Relaxed structures from a DFT study of randomly placed Cl atoms on C sites in TaC (Fm-3m); 12.0 per 100 lattice sites, or 24% of the C sites

They can include metastable forms, forms that only their symmetry keeps from distorting, and reference structures, such as a clean host or a free molecule. Many lattices were held, and may come from another functional. Learned potentials proposed many of the starting structures, and made any amorphous part.

A periodic cell (79 C, 25 Cl and 104 Ta atoms), relaxed in PBEsol with the lattice free:
208
Lattice="6.986 -9.365 6.9578 -11.5639 -7.0756 -0.1487 4.4632 -7.0523 -11.4411" pbc="T T T"
C -4.955 -16.469 -9.371
Cl -0.398 -11.894 -9.377
Ta -2.874 -11.562 -9.363
Cl -2.498 -14.123 -9.255
C -4.898 -11.849 -9.313
C 2.184 -9.651 -9.273
C -2.363 -9.458 -9.343
C 4.372 -7.197 -9.304
Ta -6.912 -12.116 -9.171
Ta 4.492 -9.426 -9.185
Ta 2.501 -11.906 -9.138
Ta -0.047 -9.342 -9.044
Ta -5.068 -14.225 -8.941
Ta 2.226 -7.46 -8.831
Ta 0.56 -14.182 -8.72
Ta -2.504 -9.551 -7.197
Ta -2.567 -18.837 -7.098
C -0.123 -18.559 -7.093
Cl -2.186 -16.266 -7.054
C -7.19 -11.813 -7.058
C -2.484 -11.724 -7.066
Ta 2.259 -9.608 -7.088
Ta 4.45 -7.155 -7.059
Ta -5.049 -16.47 -6.978
Ta 0.461 -16.302 -6.982
C -0.123 -9.672 -7.039
Ta -4.859 -11.744 -6.945
C 6.78 -11.682 -6.933
C -4.643 -9.495 -6.936
Ta -0.16 -7.408 -6.898
C -2.393 -7.339 -6.913
C 2.505 -16.441 -6.789
C -4.812 -14.13 -6.844
C -0.212 -14.12 -6.806
C 4.646 -14.104 -6.806
Ta 6.823 -14.013 -6.83
Ta 0.183 -11.913 -6.787
C 2.311 -11.867 -6.823
Ta 4.487 -11.789 -6.827
C 4.441 -9.478 -6.786
Ta 2.514 -14.185 -6.713
Ta -2.556 -13.754 -6.695
C 2.18 -7.435 -6.659
Ta 2.111 -5.303 -6.669
Ta -0.143 -18.871 -5.048
Ta -7.231 -11.427 -5.02
Ta -0.158 -9.657 -5.016
C -2.443 -18.618 -4.897
Ta -0.299 -13.879 -4.793
Ta 9.11 -13.687 -4.837
Ta 6.801 -11.709 -4.824
Ta -0.057 -5.283 -4.77
Ta -0.34 -23.049 -4.729
Ta 2.097 -20.75 -4.671
Ta -2.866 -16.463 -4.669
C -4.879 -16.388 -4.703
Ta -4.535 -13.953 -4.67
Ta -2.43 -11.94 -4.748
C -4.843 -11.743 -4.678
Ta -5.07 -9.469 -4.663
C -7.219 -9.288 -4.696
C -4.708 -7.281 -4.694
C -0.185 -20.965 -4.639
Ta 4.242 -18.873 -4.636
Cl 6.781 -18.89 -4.645
C 2.052 -18.628 -4.599
C 4.627 -16.459 -4.567
Ta 6.65 -16.075 -4.626
Ta 2.178 -12.193 -4.556
C 4.482 -11.892 -4.628
C -0.125 -11.785 -4.646
C -0.248 -7.478 -4.562
Ta -2.379 -7.064 -4.605
C 2.173 -4.959 -4.573
Cl -0.102 -16.432 -4.455
Ta 2.561 -16.428 -4.508
C 2.211 -14.274 -4.49
C -2.416 -14.185 -4.54
Ta 4.632 -14.072 -4.517
C 6.876 -13.947 -4.494
Ta 4.723 -9.788 -4.478
Ta 1.838 -7.133 -4.493
Cl 4.441 -7.106 -4.518
Cl 2.198 -9.56 -4.393
Cl -2.495 -9.495 -4.368
Cl 8.994 -16.747 -4.314
Ta -2.95 -18.445 -2.815
Ta -4.759 -7.167 -2.593
Cl -0.526 -18.939 -2.505
Cl -7.141 -11.913 -2.532
Ta 4.274 -11.822 -2.526
C -4.89 -9.444 -2.494
C -7.057 -6.919 -2.529
Cl -0.31 -4.098 -2.523
Ta -4.867 -16.136 -2.39
Cl -0.04 -14.384 -2.353
Cl 9.08 -14.146 -2.351
C -4.798 -13.949 -2.403
Ta -0.154 -11.976 -2.373
C 2.142 -11.807 -2.39
Ta -4.469 -11.691 -2.437
C -2.358 -11.562 -2.354
Cl 0.031 -9.52 -2.365
C -9.4 -9.14 -2.445
Ta -7.182 -9.038 -2.449
Ta 1.89 -5.104 -2.38
Ta 2.383 -18.804 -2.312
C 6.926 -16.665 -2.283
Ta 4.604 -16.628 -2.283
Cl -2.011 -16.313 -2.284
Ta -2.616 -13.731 -2.343
C 2.475 -16.509 -2.223
Ta 2.533 -14.204 -2.226
C 4.589 -14.217 -2.2
C 4.662 -9.577 -2.166
C -2.465 -7.254 -2.189
C 2.248 -7.244 -2.241
Ta -0.08 -7.039 -2.248
Ta -2.601 -5.182 -2.167
Ta 6.636 -14.619 -2.073
Ta 0.46 -16.805 -1.947
Ta -2.696 -9.331 -1.855
Ta 4.522 -7.326 -1.937
Ta 2.612 -9.412 -1.822
Cl 6.625 -12.2 -1.713
Ta -6.753 -6.914 -0.467
Ta -4.758 -4.989 -0.499
Ta -5.048 -9.594 -0.413
Cl -2.324 -19.204 -0.347
Ta 1.978 -11.89 -0.3
Ta -9.393 -9.839 -0.333
C -7.199 -9.335 -0.321
C -7.012 -4.697 -0.177
C -4.514 -15.89 -0.076
Ta -4.625 -13.796 -0.142
C -2.297 -13.827 -0.058
C -4.734 -11.621 -0.135
C 2.306 -4.829 -0.093
C -0.014 -16.416 0.049
Ta 4.591 -14.593 0.013
C 2.305 -14.17 0.015
C -0.086 -11.663 -0.01
Ta -2.249 -11.613 0.023
Cl -9.258 -7.015 -0.029
Ta 2.318 -6.99 0.028
C -2.307 -4.954 0.026
Ta -1.983 -2.857 -0.021
C 0.048 -2.607 -0.016
Ta 0.223 -18.734 0.077
Ta 2.372 -16.573 0.095
C 6.852 -14.543 0.066
Ta -6.995 -11.725 0.093
Ta 7.299 -10.753 0.107
C 0.171 -7.21 0.062
Ta -1.902 -7.136 0.11
C 4.64 -6.861 0.12
Ta 0.076 -4.947 0.138
Ta -2.235 -15.919 0.227
Ta 0.029 -13.909 0.203
Cl 4.503 -11.827 0.164
C 2.476 -9.505 0.244
C -2.247 -9.343 0.191
Ta 4.728 -8.996 0.198
Ta 0.235 -9.455 0.337
Cl -4.472 -7.222 0.354
Ta -7.397 -9.586 1.775
Cl 7.094 -12.25 1.94
Cl -4.985 -9.254 2.143
Ta -0.013 -16.41 2.211
Ta -4.526 -15.931 2.236
C -4.556 -13.813 2.186
Cl 2.263 -11.982 2.216
Ta -4.491 -11.758 2.216
C -6.946 -11.651 2.178
C -2.238 -16.083 2.267
Ta 2.246 -14.489 2.25
C 0.053 -13.995 2.278
Ta -2.279 -13.834 2.281
Ta -0.195 -11.679 2.342
C -2.327 -11.602 2.275
Ta -1.932 -9.355 2.339
C 2.434 -6.944 2.341
Ta 4.66 -6.805 2.318
C 0.116 -4.793 2.323
Ta 2.288 -4.7 2.336
Ta -2.327 -18.279 2.387
Cl 4.591 -13.535 2.448
C 0.255 -9.417 2.417
Ta 2.528 -9.067 2.387
C 4.786 -8.949 2.391
C -1.906 -7.1 2.406
Ta 0.187 -7.097 2.373
Ta 5.09 -10.994 2.696
Ta -2.335 -16.111 4.297
C 2.291 -14.124 4.385
Ta 2.791 -11.253 4.424
C -4.532 -15.988 4.504
Ta 0.025 -13.989 4.506
Ta -4.519 -13.864 4.473
C -2.27 -13.902 4.543
Ta -2.184 -11.643 4.547
Ta 4.782 -8.936 4.539
C 4.686 -6.767 4.505
C 0.14 -11.711 4.586
Ta 0.177 -9.458 4.576
C 2.501 -9.161 4.649
C 4.839 -11.284 4.825
Ta 6.984 -10.991 4.887

A periodic cell (79 C, 25 Cl and 104 Ta atoms), relaxed in PBEsol with the lattice free:
208
Lattice="-0.0493 -9.6283 9.2142 -4.5652 9.5343 9.145 -13.6705 -2.4163 -2.24" pbc="T T T"
Ta -9.194 -0.473 -0.092
C -2.321 -0.118 -0.057
C -13.626 -2.452 -0.008
Ta -11.47 -2.432 -0.012
C -11.456 -0.224 -0.012
Ta -13.626 -4.777 0.11
C -9.088 -2.583 0.086
Ta -13.686 -0.211 0.342
Ta -7.2 0.338 1.703
Cl -4.732 -0.041 2.123
C -2.247 2.062 2.135
Cl -6.804 -2.278 2.248
C -9.194 -0.064 2.19
Ta -1.99 -0.047 2.203
C -13.663 -4.65 2.342
C -9.189 -4.649 2.314
Ta -11.437 -4.462 2.31
C -11.472 -2.37 2.315
Ta -9.372 -2.424 2.317
C -2.158 -2.28 2.349
Ta -11.357 -0.148 2.315
C -11.362 2.134 2.281
Ta -4.238 -2.485 2.403
Ta -13.671 -2.404 2.432
C -13.68 -0.154 2.418
Ta -13.467 2.071 2.375
Ta -9.217 2.244 2.56
Cl -6.86 0.09 4.09
Ta -6.63 2.427 4.115
Ta -15.997 2.166 4.212
C -4.507 2.202 4.303
Ta -13.783 -9.052 4.495
C -9.211 -6.93 4.508
Ta -13.581 -4.736 4.548
C -11.435 -4.718 4.489
Ta -9.371 -4.71 4.512
Ta -2.326 2.135 4.456
Ta -6.875 -6.708 4.582
Cl -6.727 -4.268 4.609
C -2.206 -4.342 4.574
C -13.643 -2.377 4.563
C -9.063 -2.362 4.581
Ta -11.34 -2.334 4.619
C -4.585 -2.184 4.576
Ta -2.252 -2.161 4.637
C -15.916 -0.065 4.615
Ta -13.71 -0.057 4.592
C -11.435 -0.119 4.639
C -2.294 0.033 4.566
Ta -11.424 2.106 4.599
C -9.071 2.163 4.606
C -11.521 4.388 4.585
Ta -9.367 4.433 4.609
Ta -4.586 4.502 4.551
C -13.684 -6.94 4.693
Ta -4.26 -4.397 4.703
Ta -0.187 -4.434 4.663
Ta -9.305 -0.133 4.742
C -13.713 2.142 4.662
Ta -13.742 4.235 4.665
C -15.935 4.545 4.764
Ta -11.466 -7.026 4.946
Ta -4.452 0.011 4.973
Cl -6.952 4.539 5.023
Ta -6.867 -1.978 5.121
Ta -4.311 2.413 6.491
Ta -9.091 -6.777 6.643
Ta -11.363 -4.613 6.631
Ta -13.589 -2.39 6.616
Ta -9.376 2.207 6.649
Ta -11.457 4.589 6.623
Ta -2.281 -4.441 6.738
Ta -4.479 -2.245 6.742
Cl -16.026 2.127 6.654
C -11.474 6.818 6.724
C -6.84 -6.928 6.793
Ta -4.55 -6.583 6.832
C -9.093 -4.657 6.814
C -2.21 -2.17 6.835
Ta -11.208 -9.914 6.93
Cl -13.755 -9.784 6.931
C -9.154 -9.786 6.914
Ta -13.449 -6.768 6.945
C -13.517 -4.634 6.921
Ta -9.139 -2.462 6.853
C -11.38 -2.387 6.854
C -13.611 -0.088 6.882
Ta -2.308 0.085 6.912
C -13.678 4.572 6.944
C -4.575 4.65 6.946
Ta -15.923 4.951 6.912
Ta -9.225 6.771 6.875
Ta -4.456 6.907 6.88
C -2.307 -6.789 6.993
C -4.549 -4.437 6.994
C -15.901 -2.366 7.05
Ta -11.428 -0.132 6.972
C -9.092 -0.055 6.975
C -11.404 2.24 6.991
Ta -13.46 2.289 7.026
C -9.092 4.543 7.005
C -6.833 7.03 6.975
C -11.352 -7.095 7.075
Ta -6.846 -4.63 7.135
Ta -15.7 -0.33 7.06
C -4.571 0.11 7.138
Ta -13.654 6.785 7.108
C -6.787 -2.404 7.176
Cl -6.842 2.309 7.222
Ta -6.796 5.019 7.325
Ta -6.74 -0.314 7.361
Ta -4.672 -9.83 8.816
Ta -11.338 7.323 8.826
C -6.989 -9.557 8.876
Ta -6.65 -7.184 8.935
Ta -1.9 -1.959 8.898
Cl -4.485 2.534 8.939
Ta -2.618 -7.613 9.048
C -4.631 -7.439 9.03
Ta -13.794 0.256 9.011
Ta -4.597 9.189 9.044
Cl -9.244 -7.233 9.114
Cl -11.582 -4.865 9.145
Ta -8.994 -4.642 9.092
Ta -11.222 -2.335 9.054
Ta -9.174 -0.45 9.1
Ta -15.957 2.377 9.078
Cl -11.23 4.397 9.115
Ta -11.714 -7.783 9.164
C -13.779 -7.667 9.162
Ta -4.76 -5.152 9.23
C -6.875 -4.871 9.211
Cl -2.346 -4.314 9.169
C -9.159 -2.554 9.18
C -15.998 4.744 9.205
Ta -13.939 4.739 9.239
C -4.557 7.133 9.185
C -9.142 7.203 9.202
Ta -7.092 -2.548 9.332
Cl -4.489 -2.41 9.307
C -11.465 -0.237 9.286
C -16.037 0.111 9.309
Cl -9.083 2.249 9.261
C -13.707 2.425 9.297
Ta -8.881 5.118 9.3
Ta -6.883 7.228 9.258
Cl -13.863 -2.443 9.359
Ta -16.46 -2.059 9.362
Ta -11.595 1.853 9.351
C -6.823 4.769 9.4
Ta -4.756 5.095 9.373
C -6.912 -0.256 9.498
Ta -4.663 0.164 9.483
Ta -13.92 -5.568 9.573
Ta -6.65 2.01 9.844
C -6.93 -7.251 11.187
Ta -2.208 -5.525 11.184
Ta -4.558 -7.073 11.334
Ta -6.918 -5.054 11.295
C -9.196 -5.184 11.436
C -4.547 -4.96 11.442
C -11.444 -2.979 11.375
Cl -2.393 -2.211 11.36
Ta -11.118 -0.92 11.501
Cl -15.836 2.067 11.518
C -11.294 2.472 11.476
Ta -13.391 2.775 11.5
Ta -11.477 4.66 11.501
Ta -6.785 4.979 11.53
Ta -9.159 -3.023 11.567
C -6.976 -2.821 11.589
C -16.027 -2.566 11.571
Ta -6.794 -0.668 11.579
C -4.711 -0.571 11.621
Ta -16.355 -0.433 11.627
Cl -13.676 -0.185 11.565
C -4.526 4.916 11.576
C -9.136 5.018 11.572
C -13.719 -5.291 11.662
Ta -13.616 -3.157 11.7
Ta -11.449 -5.212 11.757
Cl -9.053 0.473 11.779
C -6.892 2.684 11.765
Ta -4.62 2.769 11.77
Ta -9.154 2.954 11.849
Ta -15.94 -4.697 11.919
Ta -4.882 -2.872 11.89
Cl -2.367 -4.524 13.34
Cl -11.464 0.387 13.617
Ta -11.357 -3.024 13.724
Ta -9.388 -1.027 13.713
C -9.182 -3.071 13.821
Ta -16.372 -2.319 13.79
Cl -13.713 -2.033 13.829
Cl -6.767 0.617 13.813
C -4.663 2.802 13.835
Ta -6.957 -2.688 13.88
C -4.576 -2.745 13.934
Ta -4.558 -0.572 13.854
C -16.142 0.053 13.868
C -9.164 2.931 13.865
Ta -6.87 3.039 13.878
Ta -14.009 0.477 14.038
Cl -9.074 0.504 15.64
C -16.006 -2.552 16.043
Ta -11.659 -0.587 16.033
Ta -6.802 -0.569 16.107
C -4.721 -0.3 16.075
